Relaxed surfaces of GdSb2 (Cmce)

Miller indices refer to the conventional cell with roughly a = 6.2 Å, b = 6.1 Å, c = 17.9 Å. A slab's termination, or an adsorbate's site, needn't be the most stable one. Unless it was free, the lattice is the bulk crystal's, which may come from another functional.

A (001) slab with Sb8 beyond the crystal's formula (Gd8Sb24), relaxed in r2SCAN+rVV10:
32
Lattice="4.3095 0 0 -0.19 8.6177 0 0 0 37.4055" pbc="T T F"
Sb 2.329 3.031 7.978
Sb 2.234 7.339 7.978
Sb 0.406 0.681 8.432
Sb 0.311 4.99 8.432
Sb 2.7 2.603 10.778
Sb 2.605 6.911 10.778
Gd 0.577 0.464 11.7
Gd 0.482 4.773 11.7
Sb 2.732 0.458 14.201
Sb 0.55 2.608 14.194
Sb 2.637 4.767 14.201
Sb 0.455 6.917 14.194
Gd 2.778 2.677 16.712
Gd 2.683 6.986 16.712
Sb 0.65 0.5 17.562
Sb 0.555 4.809 17.562
Sb 3.707 3.616 19.844
Sb 3.612 7.925 19.844
Gd 1.577 1.439 20.694
Gd 1.482 5.748 20.694
Sb 3.797 1.541 23.209
Sb 1.6 3.671 23.208
Sb 3.702 5.85 23.209
Sb 1.505 7.98 23.208
Gd 3.748 3.698 25.706
Gd 3.653 8.007 25.706
Sb 1.651 1.522 26.628
Sb 1.556 5.831 26.628
Sb 3.621 3.949 28.974
Sb 3.526 8.258 28.974
Sb 1.348 2.008 29.427
Sb 1.253 6.317 29.427

A (001) slab with Sb12 beyond the crystal's formula (Gd4Sb20), relaxed in r2SCAN+rVV10:
24
Lattice="4.3095 0 0 -0.19 8.6177 0 0 0 31.1392" pbc="T T F"
Sb 2.377 0.79 8.232
Sb 0.033 3.116 8.228
Sb 2.282 5.098 8.232
Sb -0.062 7.424 8.228
Sb 2.192 0.9 11.171
Sb 0.127 2.894 11.175
Sb 2.097 5.209 11.171
Sb 0.032 7.202 11.175
Gd 2.419 3.213 13.67
Gd 2.324 7.522 13.67
Sb 0.299 1.046 14.365
Sb 0.204 5.355 14.365
Sb 3.178 3.987 16.777
Sb 3.083 8.296 16.777
Gd 1.058 1.82 17.472
Gd 0.963 6.129 17.472
Sb 3.352 2.132 19.968
Sb 1.291 4.131 19.97
Sb 3.257 6.441 19.968
Sb 1.196 8.44 19.97
Sb 3.451 1.918 22.913
Sb 1.097 4.236 22.91
Sb 3.356 6.227 22.913
Sb 1.002 8.545 22.91

A (001) slab with Sb12 beyond the crystal's formula (Gd22Sb56, net moment 0.1 μB), relaxed in r2SCAN+rVV10:
78
Lattice="8.6198 0 0 0.19 8.617 0 0 0 42.444" pbc="T T F"
Sb 4.647 3.297 7.989
Sb 0.296 3.551 8.056
Sb 0.44 7.707 8.142
Sb 4.692 7.815 8.114
Sb 6.608 1.104 8.282
Sb 2.234 1.178 8.304
Sb 2.466 5.398 8.527
Sb 6.524 5.444 8.575
Gd 0.114 1.429 10.716
Gd 4.425 1.363 10.72
Gd 0.198 5.682 10.751
Sb 2.454 3.693 11.082
Sb 6.431 3.726 11.052
Sb 2.516 7.778 11.24
Sb 6.64 7.816 11.235
Sb 2.242 1.213 13.32
Sb 6.62 1.226 13.327
Sb 2.377 5.498 13.367
Sb 6.669 5.488 13.362
Gd 4.473 3.344 14.249
Gd 4.575 7.675 14.237
Gd 0.163 3.369 14.295
Gd 0.254 7.656 14.268
Sb 0.118 1.182 16.699
Sb 4.427 1.181 16.683
Sb 2.319 3.326 16.694
Sb 6.627 3.326 16.697
Sb 0.213 5.498 16.708
Sb 4.524 5.496 16.69
Sb 2.415 7.633 16.686
Sb 6.721 7.632 16.691
Gd 2.339 1.102 19.192
Gd 6.646 1.103 19.193
Gd 2.436 5.414 19.193
Gd 6.739 5.414 19.197
Sb 0.208 3.28 20.046
Sb 4.517 3.279 20.048
Sb 0.303 7.589 20.047
Sb 4.613 7.591 20.047
Sb 3.26 0.156 22.328
Sb 7.567 0.155 22.327
Sb 3.353 4.464 22.327
Sb 7.663 4.464 22.328
Gd 1.13 2.329 23.178
Gd 5.437 2.331 23.182
Gd 1.225 6.645 23.181
Gd 5.531 6.643 23.183
Sb 1.166 0.112 25.683
Sb 5.47 0.11 25.69
Sb 3.348 2.258 25.684
Sb 7.66 2.258 25.677
Sb 1.264 4.419 25.665
Sb 5.565 4.419 25.674
Sb 3.444 6.569 25.689
Sb 7.755 6.569 25.68
Gd 3.346 0.109 28.139
Gd 7.637 0.103 28.124
Gd 3.425 4.406 28.107
Gd 7.755 4.41 28.077
Sb 1.207 2.253 29.011
Sb 5.565 2.295 29.048
Sb 1.313 6.575 29.003
Sb 5.645 6.537 29.052
Sb 3.537 2.169 31.146
Sb 3.597 6.664 31.137
Sb 8.064 2.047 31.323
Sb 8.134 6.694 31.29
Gd 1.45 4.393 31.628
Gd 5.656 0.096 31.654
Gd 5.817 4.405 31.66
Sb 1.161 2.105 33.802
Sb 1.213 6.669 33.849
Sb 5.44 2.284 34.087
Sb 5.608 6.53 34.066
Sb 3.478 4.59 34.237
Sb 3.49 0.22 34.271
Sb 7.941 4.536 34.319
Sb 7.591 0.275 34.39

A (001) slab with Sb4 beyond the crystal's formula (Gd8Sb20), relaxed in r2SCAN+rVV10:
28
Lattice="4.3095 0 0 -0.19 8.6177 0 0 0 33.4231" pbc="T T F"
Sb 3.847 1.571 7.667
Sb 1.48 3.882 7.672
Sb 3.752 5.88 7.667
Sb 1.385 8.191 7.672
Gd 3.603 3.685 10.27
Gd 3.508 7.994 10.27
Sb 1.514 1.549 11.04
Sb 1.419 5.858 11.04
Sb 2.668 2.737 13.351
Sb 2.573 7.046 13.351
Gd 0.581 0.604 14.212
Gd 0.486 4.912 14.212
Sb 2.673 0.531 16.712
Sb 0.473 2.691 16.711
Sb 2.578 4.839 16.712
Sb 0.378 7 16.711
Gd 2.69 2.751 19.211
Gd 2.595 7.06 19.211
Sb 0.564 0.577 20.073
Sb 0.469 4.885 20.073
Sb 3.625 3.697 22.384
Sb 3.53 8.006 22.384
Gd 1.5 1.524 23.153
Gd 1.405 5.833 23.153
Sb 3.688 1.722 25.755
Sb 1.648 3.717 25.751
Sb 3.593 6.031 25.755
Sb 1.553 8.026 25.751
